Relaxed structures from a DFT study of these cases:
- an O vacancy with added H near the interface of amorphous Al2O3 on amorphous InGa3Zn2O8
- an O vacancy near the interface of amorphous Al2O3 on amorphous InGa3Zn2O8

They can include metastable forms and reference structures, such as a clean host or a free molecule. Learned potentials proposed many of the starting structures, and made any amorphous part.

A periodic cell (Al52Ga30HIn10O157Zn20, charge +1), relaxed in r2SCAN:
270
Lattice="11 0 0 0 11 0 0 0 25.3497" pbc="T T T"
Ga 8.358 3.894 0.242
O 7.858 9.368 0.244
O 0.276 9.903 0.298
In 2.515 3.897 0.433
Zn 7.549 0.324 0.714
Zn 3.6 0.672 0.682
O 5.616 7.188 0.774
Ga 9.579 9.086 0.938
Ga 5.536 5.226 0.975
Ga 3.419 7.333 1.024
O 5.779 3.183 1.221
O 3.677 5.463 1.177
O 8.935 5.457 1.171
In 10.966 6.183 1.243
O 1.501 7.722 1.216
O 8.975 2.812 1.627
O 2.977 2.285 1.682
Zn 10.923 2.874 1.699
O 3.279 10.108 1.745
O 0.355 0.988 1.783
Zn 1.429 9.708 1.916
O 8.977 10.551 2.148
O 6.259 0.344 2.181
O 0.767 4.474 2.345
O 9.856 7.788 2.34
Ga 6.019 2.084 2.633
O 5.987 5.488 2.824
Zn 8.293 6.388 2.779
O 3.912 7.818 2.802
O 7.253 7.979 3.15
Ga 10.271 0.387 3.172
Zn 8.68 3.647 3.295
Ga 5.608 7.271 3.327
Ga 2.791 2 3.459
Ga 3.839 9.865 3.463
In 7.276 10.004 3.46
O 0.361 9.832 3.619
O 4.62 2.519 3.879
Zn 4.749 4.55 3.916
O 0.944 6.724 3.928
O 7.252 2.436 3.97
Ga 10.698 8.072 3.967
Ga 1.254 4.816 4.094
O 2.843 0.34 4.154
O 9.977 1.858 4.309
O 8.71 5.218 4.321
Zn 2.791 7.144 4.354
O 5.41 9.792 4.404
O 1.741 2.953 4.589
O 3.102 5.212 4.73
O 8.63 10.68 4.936
O 2.961 8.915 5.082
Zn 1.587 10.317 5.139
Ga 8.274 1.514 5.248
O 5.156 7.227 5.176
Ga 5.446 2.415 5.582
O 5.858 4.228 5.647
O 10.029 8.013 5.657
O 0.509 4.697 5.847
Zn 10.677 2.914 5.863
Ga 4.661 8.871 5.974
O 6.623 1.14 6.172
In 7.78 4.965 6.206
Zn 4.769 5.849 6.401
O 8.728 2.864 6.539
In 2.422 3.863 6.55
Zn 10.706 6.32 6.574
In 9.073 9.555 6.678
O 0.546 10.321 6.718
O 4.005 2.421 6.77
O 4.56 10.409 7.053
O 7.047 9.115 7.16
O 0.922 2.463 7.449
O 9.151 5.746 7.485
O 1.251 7.089 7.479
Ga 6.348 10.799 7.479
O 6.293 5.95 7.637
Zn 1.544 0.628 7.691
O 3.624 5.107 7.802
Ga 0.799 8.788 7.801
O 4.225 7.988 7.851
O 8.686 0.224 8.053
Ga 4.404 1.866 8.473
In 7.986 2.231 8.52
Zn 2.794 6.753 8.625
O 10.064 8.974 8.566
In 6.227 7.793 8.714
Ga 3.867 9.729 8.717
O 6.089 1.169 8.766
O 3.099 0.681 8.881
Ga 5.412 4.754 8.898
O 2.033 9.418 8.963
Ga 0.329 2.694 9.224
O 7.128 4.013 9.214
Zn 8.91 5.12 9.264
O 9.625 3.216 9.576
O 5.537 9.674 9.623
O 0.18 0.831 9.691
O 4.449 3.253 9.68
Ga 9.539 10.866 9.72
O 1.57 3.918 9.818
O 7.823 7.294 9.959
Ga 9.543 7.887 9.992
O 5.203 6.11 10.15
O 10.315 6.271 10.233
Zn 1.843 10.992 10.325
O 8.211 0.976 10.558
Zn 6.275 0.22 10.661
O 2.4 6.903 10.684
Ga 3.03 3.291 10.835
O 9.781 9.475 11.059
In 0.855 5.356 11.229
Zn 7.062 5.951 11.205
O 2.995 9.837 11.321
O 2.332 1.703 11.475
In 9.035 2.603 11.691
Ga 4.165 6.382 11.707
Ga 2.205 8.358 11.942
O 3.246 4.697 12.041
O 5.247 0.996 12.078
O 10.971 3.426 12.113
O 8.337 4.798 12.052
O 5.911 6.888 12.443
Zn 3.565 0.249 12.524
H 8.75 6.992 12.743
Ga 0.93 1.583 12.752
Ga 9.945 9.22 12.888
O 10.107 1.084 12.984
O 3.423 7.502 13.045
O 0.621 8.297 12.994
O 8.547 7.886 13.064
Ga 5.714 2.33 13.285
O 7.564 2.639 13.327
O 0.604 5.638 13.295
O 1.807 0.035 13.468
Ga 6.633 8.205 13.481
Zn 4.105 4.027 13.691
Al 8.113 4.296 13.72
O 6.694 9.985 13.664
Al 0.235 4.031 13.892
O 1.426 2.736 14.05
Al 0.716 7.04 14.307
O 9.819 9.947 14.549
O 9.607 3.919 14.587
O 7.535 5.633 14.731
Ga 9.662 0.811 14.789
Al 3.744 7.503 14.852
O 5.536 1.436 15.045
O 4.226 5.674 14.953
O 5.79 7.615 15.087
O 3.409 9.335 15.057
Al 2.035 10.486 15.11
Al 6.509 10.931 15.118
O 2.108 6.801 15.302
O 10.356 7.231 15.384
O 3.286 3.447 15.605
Al 5.895 5.802 15.591
O 8.093 0.468 15.802
Al 1.607 2.518 15.839
O 0.847 4.294 15.829
Al 8.748 6.527 15.829
Al 2.574 5.13 15.871
O 2.395 0.937 16.039
O 10.668 1.873 15.999
Al 4.822 2.693 16.144
O 8.333 8.258 16.12
Al 10.062 8.929 16.07
O 0.784 9.634 16.072
Al 9.908 3.56 16.408
O 5.91 4.119 16.375
O 5.823 9.872 16.378
Al 6.65 8.286 16.689
Al 4.162 9.42 16.676
O 9.061 5.152 16.908
O 8.205 2.855 16.978
O 4.113 7.684 16.964
O 6.81 6.388 17.105
Al 7.398 4.387 17.343
Al 8.047 1.191 17.452
O 2.668 5.322 17.615
O 4.441 1.968 17.669
O 3.047 10.21 17.678
O 1.679 2.583 17.774
Al 1.309 9.634 17.792
Al 2.821 1.041 17.928
Al 2.98 6.996 18.146
O 10.289 9.107 18.079
O 10.447 3.479 18.205
O 6.638 0.598 18.317
O 1.515 7.965 18.253
O 9.468 0.783 18.436
Al 1.312 4.343 18.381
O 6.9 8.557 18.425
Al 0.04 1.795 18.495
O 1.029 0.219 18.571
O 0.224 5.736 18.589
Al 7.339 6.853 18.897
Al 9.563 5.066 18.955
O 9.091 6.881 19.032
Al 10.865 7.439 18.957
O 7.601 4.794 19.055
Al 5.259 1.571 19.22
Al 9.555 10.236 19.336
Al 6.477 10.073 19.391
O 3.521 0.957 19.679
O 4.835 9.361 19.686
O 3.572 6.804 19.778
O 6.076 2.93 20.133
O 1.987 4.25 20.09
O 6.067 6.457 20.071
O 0.573 1.907 20.225
O 8.064 10.041 20.22
Al 1.085 0.164 20.475
Al 6.246 4.719 20.529
O 5.846 0.479 20.625
O 2.204 9.753 20.589
O 9.868 4.726 20.678
O 0.273 7.513 20.681
Al 5.011 7.837 20.661
Al 3.88 10.486 20.685
Al 3.041 5.509 20.833
O 10.542 10.33 20.762
Al 1.39 3.028 21.256
O 4.471 4.618 21.399
Al 6.673 1.839 21.495
Al 0.129 5.843 21.545
Al 1.822 8.162 21.546
O 6.352 8.567 21.649
O 1.886 6.257 21.931
O 3.682 8.192 21.901
Al 7.706 9.566 21.903
O 8.351 2.353 21.987
O 7.279 4.894 22.038
Al 8.968 4.224 22.161
O 1.103 0.42 22.269
O 2.775 2.459 22.264
O 0.479 3.974 22.401
O 4.014 10.938 22.488
Al 10.722 10.187 22.594
Al 4.22 3.405 22.673
O 9.199 9.06 22.726
O 9.868 6.042 22.78
O 7.203 0.096 22.865
O 5.713 2.472 22.852
O 0.915 8.844 23.048
Al 2.576 0.83 23.053
Al 8.533 1.359 23.475
Al 6.655 5.768 23.462
O 5.08 6.389 23.472
Al 4.286 7.909 23.507
Al 5.47 10.8 23.54
Al 9.321 7.479 23.564
O 10.039 0.481 23.883
O 9.32 3.78 23.962
Al 0.086 3.968 24.084
O 7.656 7.111 24.067
O 5.451 9.143 24.173
O 4.104 3.494 24.435
O 2.154 0.554 24.706
O 2.954 8.016 24.661
Al 5.761 2.605 24.779
O 6.689 4.575 24.843
Al 1.13 8.398 24.797
O 5.174 0.872 24.908
O 7.587 1.92 24.879
O 0.971 5.169 25.008
O 10.342 7.708 25.003
O 0.557 2.6 25.102
Al 6.645 8.191 25.091
Al 0.446 0.756 25.247

A periodic cell (Al52Ga30HIn10O157Zn20, charge +3), relaxed in HSE06:
270
Lattice="11 0 0 0 11 0 0 0 25.3497" pbc="T T T"
Ga 8.313 3.916 0.242
O 7.839 9.357 0.206
O 0.28 9.894 0.287
In 2.558 3.855 0.365
Zn 7.443 0.292 0.624
O 5.554 7.149 0.563
Zn 3.63 0.625 0.685
Ga 9.563 9.095 0.911
Ga 5.537 5.228 0.953
Ga 3.442 7.296 1.01
O 3.677 5.423 1.121
O 8.913 5.484 1.075
O 5.839 3.2 1.175
In 10.953 6.189 1.22
O 1.51 7.698 1.2
O 8.996 2.83 1.572
Zn 10.941 2.883 1.622
O 0.357 1.002 1.746
O 2.989 2.267 1.655
O 3.274 10.083 1.775
Zn 1.429 9.646 1.906
O 8.946 10.537 2.124
O 6.239 0.366 2.184
O 0.672 4.495 2.329
O 9.822 7.787 2.295
Ga 6.001 2.114 2.612
Zn 8.242 6.376 2.699
O 5.95 5.526 2.802
O 3.933 7.758 2.79
Ga 10.25 0.393 3.093
O 7.21 7.966 3.1
Zn 8.702 3.585 3.269
Ga 2.77 1.994 3.436
In 7.241 9.983 3.408
Ga 5.592 7.278 3.47
Ga 3.838 9.853 3.486
O 0.312 9.831 3.578
O 4.59 2.569 3.836
Zn 4.684 4.61 3.899
O 0.845 6.739 3.928
Ga 10.608 8.086 3.946
O 7.213 2.467 3.965
Ga 1.155 4.822 4.057
O 2.868 0.345 4.169
O 8.682 5.199 4.233
O 9.89 1.805 4.279
Zn 2.711 7.115 4.272
O 5.403 9.642 4.406
O 1.663 2.922 4.54
O 2.993 5.195 4.627
O 2.929 8.869 5.033
O 8.488 10.648 4.958
Zn 1.556 10.278 5.061
Ga 8.19 1.479 5.228
O 5.148 7.122 5.292
Ga 5.379 2.454 5.538
O 9.919 8.039 5.629
O 5.815 4.259 5.665
Zn 10.645 2.834 5.802
O 0.377 4.662 5.783
Ga 4.568 8.766 6.005
O 6.508 1.131 6.104
In 7.767 4.883 6.069
O 8.633 2.832 6.535
In 2.321 3.874 6.452
Zn 10.601 6.311 6.523
Zn 4.747 5.775 6.61
O 3.927 2.419 6.705
In 8.924 9.525 6.671
O 0.565 10.356 6.672
O 4.436 10.363 7.024
O 6.951 9.12 7.289
O 0.874 2.406 7.39
O 9.001 5.726 7.416
Ga 6.209 10.8 7.37
Zn 1.693 0.633 7.526
O 1.075 7.124 7.474
O 3.329 5.115 7.712
Ga 0.705 8.833 7.748
O 6.218 5.842 7.911
O 4.146 7.942 7.87
O 8.71 0.261 8.024
Ga 4.374 1.924 8.4
In 7.97 2.198 8.527
O 9.958 8.99 8.546
Zn 2.599 6.672 8.619
O 6.048 1.17 8.698
Ga 3.786 9.683 8.689
O 3.067 0.764 8.89
In 6.085 7.766 8.869
O 1.964 9.471 8.887
Ga 0.294 2.6 9.143
Zn 8.816 5.064 9.185
Ga 5.595 4.776 9.301
O 9.615 3.142 9.571
O 4.437 3.298 9.628
O 7.206 3.917 9.607
O 5.369 9.655 9.676
Ga 9.531 10.792 9.659
O 0.099 0.841 9.836
O 1.466 3.847 9.831
Ga 9.422 7.9 9.976
O 10.061 6.225 10.19
O 7.657 7.485 10.213
O 5.044 6.218 10.316
Zn 1.767 10.948 10.266
Zn 6.216 0.19 10.53
O 8.173 0.851 10.58
O 2.006 6.78 10.601
Ga 2.959 3.229 10.706
O 9.84 9.441 11.028
In 0.599 5.313 11.154
O 2.806 9.746 11.319
H 7.675 4.431 11.412
O 2.379 1.67 11.511
In 9.165 2.368 11.654
Ga 2.135 8.162 11.813
Ga 4.378 6.043 11.999
Zn 7.401 6.707 12.005
O 5.271 0.841 12.125
O 10.926 3.441 12.128
O 3.395 4.427 12.061
O 8.316 4.802 12.052
Zn 3.546 0.087 12.454
Ga 1.008 1.515 12.779
O 3.525 7.452 12.871
Ga 9.905 9.144 12.852
O 5.915 5.758 12.985
O 8.286 8.165 13.028
O 0.583 8.265 12.991
O 10.204 1.095 13.062
O 7.583 2.593 13.212
O 0.598 5.644 13.288
Ga 6.338 1.259 13.519
O 1.883 0.06 13.551
Zn 3.26 3.692 13.722
Al 8.126 4.229 13.752
Al 0.218 4.046 13.869
O 1.504 2.79 14.018
Al 0.606 7.06 14.323
O 6.794 10.613 14.277
Ga 7.249 8.859 14.361
O 9.761 9.963 14.511
O 9.628 3.846 14.561
O 7.742 5.682 14.704
Al 3.691 7.562 14.668
Al 5.901 5.827 14.832
Ga 9.777 0.816 14.879
O 4.112 5.812 14.94
O 5.824 7.71 14.978
O 3.409 9.315 15.095
O 5.607 1.635 15.215
Al 2.083 10.541 15.195
O 2.051 6.944 15.267
O 10.266 7.364 15.429
O 3.308 3.539 15.596
O 0.88 4.359 15.777
Al 1.592 2.578 15.903
Al 2.587 5.302 15.876
Al 8.663 6.646 15.949
O 2.456 1.041 16.041
O 10.779 1.956 16.005
O 8.146 8.443 16.018
Al 6.555 0.294 16.058
O 8.37 0.55 16.069
O 5.991 4.31 16.076
Al 10.042 9.054 16.083
O 0.739 9.779 16.086
Al 4.881 2.932 16.214
Al 9.99 3.684 16.394
O 5.766 9.824 16.588
Al 4.109 9.395 16.734
O 8.283 3.066 16.863
O 9.212 5.269 16.907
Al 6.332 8.107 16.892
O 7.048 6.444 17.096
Al 7.424 4.603 17.183
O 4.332 7.716 17.163
Al 8.257 1.504 17.569
O 2.699 5.399 17.614
O 2.983 10.274 17.614
O 4.398 2.203 17.705
O 6.62 0.987 17.824
O 1.715 2.659 17.8
Al 1.268 9.697 17.812
Al 2.859 1.125 17.927
O 10.293 9.18 18.067
O 10.501 3.538 18.198
Al 3.046 7.043 18.223
O 1.563 8.024 18.247
Al 1.377 4.408 18.426
O 6.889 8.454 18.54
O 1.023 0.281 18.591
O 9.522 0.958 18.615
Al 0.11 1.885 18.563
O 0.295 5.783 18.605
Al 9.616 5.104 18.906
O 7.63 4.817 18.974
Al 7.409 6.786 18.975
Al 10.911 7.466 18.983
Al 5.351 1.583 19.117
O 9.157 6.911 19.053
Al 9.595 10.322 19.347
O 3.606 0.927 19.607
O 4.711 9.236 19.671
O 3.572 6.754 19.85
Al 6.443 9.695 19.76
O 6.176 2.86 20.138
O 2.014 4.264 20.12
O 6.081 6.392 20.109
O 8.138 10.054 20.199
O 0.625 1.938 20.267
O 5.995 0.407 20.352
Al 1.072 0.188 20.498
Al 6.268 4.64 20.522
O 9.907 4.76 20.637
O 2.153 9.759 20.558
Al 3.82 10.434 20.608
O 0.299 7.515 20.706
Al 4.957 7.73 20.707
O 10.549 10.355 20.792
Al 3.064 5.474 20.913
Al 1.433 3.045 21.287
O 4.495 4.53 21.369
O 6.424 8.703 21.37
Al 6.776 1.679 21.486
Al 0.154 5.837 21.55
Al 1.816 8.175 21.57
O 8.432 2.367 21.933
O 3.656 8.258 21.911
Al 7.8 9.635 21.911
O 7.321 4.864 22.008
O 1.899 6.256 21.971
Al 9.004 4.224 22.083
O 1.125 0.421 22.28
O 2.79 2.441 22.27
O 0.481 3.983 22.388
O 4.05 10.972 22.381
Al 4.282 3.313 22.624
Al 10.744 10.217 22.623
O 7.129 0.119 22.702
O 5.752 2.373 22.803
O 9.875 5.976 22.806
O 9.234 9.073 22.756
Al 2.61 0.806 23.035
O 5.136 6.475 23.147
O 0.925 8.857 23.058
Al 6.664 5.774 23.387
Al 9.348 7.46 23.549
Al 4.274 7.919 23.501
Al 5.486 10.835 23.456
Al 8.808 1.75 23.563
O 10.098 0.556 23.9
O 9.354 3.598 23.933
O 7.656 7.134 23.967
O 5.49 9.152 24.042
Al 0.121 3.97 24.073
O 4.159 3.463 24.381
O 2.205 0.51 24.688
Al 5.791 2.574 24.733
O 2.965 7.998 24.66
O 7.591 1.933 24.846
O 6.689 4.606 24.779
Al 1.137 8.39 24.798
O 5.213 0.83 24.894
O 0.979 5.152 25.012
O 10.353 7.702 24.983
Al 6.646 8.194 25.005
O 0.648 2.596 25.058
Al 0.503 0.743 25.236

A periodic cell (Al52Ga30HIn10O157Zn20, charge +3), relaxed in HSE06:
270
Lattice="11 0 0 0 11 0 0 0 25.3497" pbc="T T T"
O 7.851 9.357 0.211
Ga 8.33 3.924 0.254
O 0.293 9.897 0.283
In 2.567 3.862 0.364
Zn 7.429 0.282 0.609
O 5.575 7.154 0.586
Zn 3.638 0.648 0.685
Ga 5.549 5.225 0.95
Ga 9.578 9.094 0.917
Ga 3.451 7.3 1.002
O 3.69 5.428 1.121
O 8.931 5.491 1.096
O 5.851 3.199 1.179
In 10.974 6.189 1.23
O 1.523 7.701 1.194
O 9.014 2.848 1.59
Zn 10.961 2.894 1.637
O 0.379 1.012 1.731
O 3.016 2.29 1.665
O 3.3 10.099 1.766
Zn 1.458 9.651 1.892
O 8.973 10.531 2.135
O 6.264 0.374 2.189
O 9.855 7.788 2.306
O 0.707 4.502 2.353
Ga 6.03 2.12 2.62
Zn 8.282 6.399 2.727
O 5.978 5.527 2.794
O 3.949 7.776 2.772
Ga 10.29 0.393 3.079
O 7.233 7.99 3.084
Zn 8.709 3.628 3.277
Ga 2.812 2.032 3.448
Ga 5.615 7.288 3.405
In 7.278 10.003 3.423
Ga 3.87 9.892 3.475
O 0.355 9.839 3.569
O 4.635 2.589 3.862
Zn 4.737 4.623 3.922
O 0.909 6.748 3.923
Ga 10.664 8.093 3.945
O 7.247 2.469 3.968
Ga 1.218 4.842 4.08
O 2.898 0.379 4.155
O 9.952 1.802 4.264
O 8.708 5.223 4.269
Zn 2.766 7.143 4.288
O 5.432 9.722 4.409
O 1.717 2.958 4.565
O 3.06 5.219 4.702
O 2.962 8.911 5.018
Zn 1.592 10.325 5.05
O 8.509 10.666 4.993
Ga 8.257 1.506 5.215
O 5.16 7.186 5.228
Ga 5.431 2.49 5.568
O 9.967 8.041 5.618
O 5.876 4.293 5.678
Zn 10.721 2.857 5.773
O 0.461 4.692 5.817
Ga 4.605 8.82 5.983
In 7.821 4.926 6.134
O 6.595 1.217 6.191
O 8.734 2.853 6.498
In 2.391 3.918 6.515
Zn 4.806 5.862 6.54
Zn 10.653 6.334 6.534
O 3.976 2.455 6.736
In 8.967 9.528 6.691
O 0.606 10.354 6.658
O 4.463 10.402 7.013
O 6.974 9.148 7.273
O 0.895 2.45 7.406
O 1.211 7.089 7.421
Ga 6.233 10.815 7.371
O 9.082 5.758 7.477
Zn 1.634 0.659 7.568
Ga 0.793 8.801 7.688
O 3.542 5.102 7.813
O 4.163 7.984 7.845
O 6.246 5.984 7.852
O 8.727 0.24 8.126
Ga 4.375 1.899 8.43
In 7.931 2.199 8.429
O 10.055 8.866 8.41
Zn 2.698 6.71 8.629
O 6.032 1.128 8.731
Ga 3.791 9.722 8.678
O 3.058 0.731 8.884
In 6.103 7.817 8.882
O 1.978 9.435 8.906
Ga 0.219 2.66 9.132
Ga 5.421 4.8 9.094
O 7.06 3.909 9.21
Zn 8.686 5.074 9.204
O 9.534 3.194 9.56
O 4.389 3.253 9.678
O 5.349 9.656 9.704
O 0.101 0.895 9.809
O 1.413 3.898 9.787
Ga 9.47 10.967 9.821
Ga 9.473 7.963 9.856
O 7.723 7.546 10.138
O 5.041 6.165 10.309
Zn 1.732 10.93 10.262
O 9.918 6.267 10.457
Zn 6.172 0.216 10.561
O 2.023 6.793 10.607
O 8.105 0.965 10.678
Ga 2.872 3.206 10.679
O 9.857 9.5 10.976
In 0.62 5.328 11.182
O 2.787 9.763 11.345
O 2.297 1.663 11.495
In 8.981 2.63 11.671
Zn 8.19 6.538 11.785
Ga 2.144 8.176 11.832
Ga 4.243 5.987 11.912
O 3.156 4.455 12.03
O 10.893 3.488 12.125
O 5.214 0.858 12.154
O 8.137 4.675 12.18
Zn 3.475 0.134 12.476
H 6.365 4.961 12.546
Ga 0.905 1.55 12.75
Ga 9.926 9.186 12.821
O 3.539 7.406 12.869
O 10.106 1.166 13.023
O 8.375 8.102 12.989
O 0.587 8.283 12.988
O 5.606 5.25 13.096
O 0.561 5.671 13.31
O 7.575 2.508 13.419
O 1.789 0.083 13.539
Ga 6.308 1.195 13.547
Zn 3.236 3.696 13.704
Al 0.199 4.065 13.874
Al 8.108 4.166 13.863
O 1.462 2.792 14.01
Al 0.581 7.085 14.337
Ga 7.221 8.76 14.273
O 6.781 10.528 14.254
O 9.753 9.981 14.484
O 9.638 3.861 14.615
O 7.653 5.652 14.726
Al 3.685 7.54 14.677
Ga 9.713 0.849 14.83
Al 5.835 5.724 14.947
O 5.78 7.632 14.892
O 4.066 5.799 15.011
O 3.372 9.308 15.067
O 5.561 1.546 15.243
Al 2.031 10.532 15.165
O 2.026 6.944 15.271
O 10.228 7.36 15.433
O 3.293 3.501 15.576
O 0.876 4.349 15.8
Al 1.567 2.554 15.89
Al 2.542 5.286 15.888
Al 8.626 6.621 15.944
O 2.425 1.012 16.038
O 10.748 1.94 16.005
O 8.088 8.407 15.973
Al 6.546 0.231 16.053
O 8.35 0.513 16.065
O 5.953 4.245 16.138
Al 10.002 9.061 16.058
O 0.714 9.749 16.073
Al 4.841 2.86 16.216
Al 9.979 3.664 16.42
O 5.733 9.778 16.564
Al 4.071 9.386 16.708
O 8.266 3.038 16.881
O 9.175 5.252 16.917
Al 6.309 8.09 16.881
O 6.993 6.414 17.096
O 4.306 7.704 17.135
Al 7.401 4.567 17.216
Al 8.234 1.466 17.565
O 2.68 5.382 17.622
O 2.962 10.25 17.62
O 4.369 2.159 17.718
O 6.602 0.93 17.834
O 1.693 2.637 17.796
Al 1.242 9.678 17.795
Al 2.83 1.096 17.933
O 10.267 9.17 18.058
O 10.485 3.527 18.213
Al 3.025 7.032 18.211
O 1.54 8.01 18.242
Al 1.357 4.39 18.424
O 6.877 8.444 18.527
O 1.004 0.26 18.59
O 9.506 0.946 18.616
Al 0.094 1.869 18.563
O 0.275 5.77 18.603
Al 9.6 5.095 18.916
O 7.616 4.805 18.994
Al 7.389 6.777 18.976
Al 10.893 7.455 18.978
Al 5.331 1.557 19.125
O 9.137 6.901 19.052
Al 9.59 10.311 19.346
O 3.577 0.906 19.623
O 4.706 9.229 19.663
O 3.562 6.748 19.836
Al 6.437 9.689 19.751
O 6.162 2.845 20.137
O 2.005 4.252 20.116
O 6.067 6.382 20.111
O 8.131 10.044 20.195
O 0.622 1.923 20.266
O 5.98 0.393 20.364
Al 1.074 0.173 20.494
Al 6.259 4.628 20.526
O 9.897 4.755 20.645
O 2.147 9.738 20.565
Al 3.813 10.415 20.615
O 0.287 7.503 20.702
Al 4.948 7.725 20.689
O 10.545 10.348 20.792
Al 3.057 5.465 20.9
Al 1.431 3.033 21.285
O 4.489 4.529 21.37
O 6.419 8.69 21.362
Al 6.772 1.669 21.489
Al 0.149 5.828 21.549
Al 1.81 8.161 21.566
O 8.428 2.364 21.939
O 3.66 8.239 21.906
Al 7.794 9.624 21.907
O 7.315 4.859 22.011
O 1.896 6.25 21.963
Al 8.996 4.218 22.089
O 1.129 0.411 22.279
O 2.793 2.438 22.271
O 0.485 3.978 22.387
O 4.048 10.957 22.389
Al 4.283 3.313 22.628
Al 10.743 10.212 22.621
O 7.126 0.11 22.7
O 5.753 2.371 22.806
O 9.88 5.971 22.814
O 9.231 9.07 22.756
Al 2.613 0.803 23.032
O 0.921 8.846 23.055
O 5.133 6.455 23.191
Al 6.67 5.77 23.394
Al 4.281 7.914 23.497
Al 5.487 10.827 23.458
Al 8.817 1.753 23.568
Al 9.355 7.459 23.553
O 10.106 0.558 23.899
O 9.359 3.599 23.937
O 7.663 7.131 23.969
O 5.5 9.144 24.042
Al 0.127 3.978 24.072
O 4.169 3.46 24.386
O 2.215 0.524 24.688
Al 5.804 2.571 24.736
O 2.973 8.004 24.655
O 6.708 4.605 24.787
Al 1.142 8.389 24.795
O 5.231 0.825 24.898
O 7.603 1.931 24.851
O 0.988 5.159 25.014
O 10.357 7.704 24.989
Al 6.657 8.191 25.01
O 0.656 2.607 25.06
Al 0.512 0.751 25.231
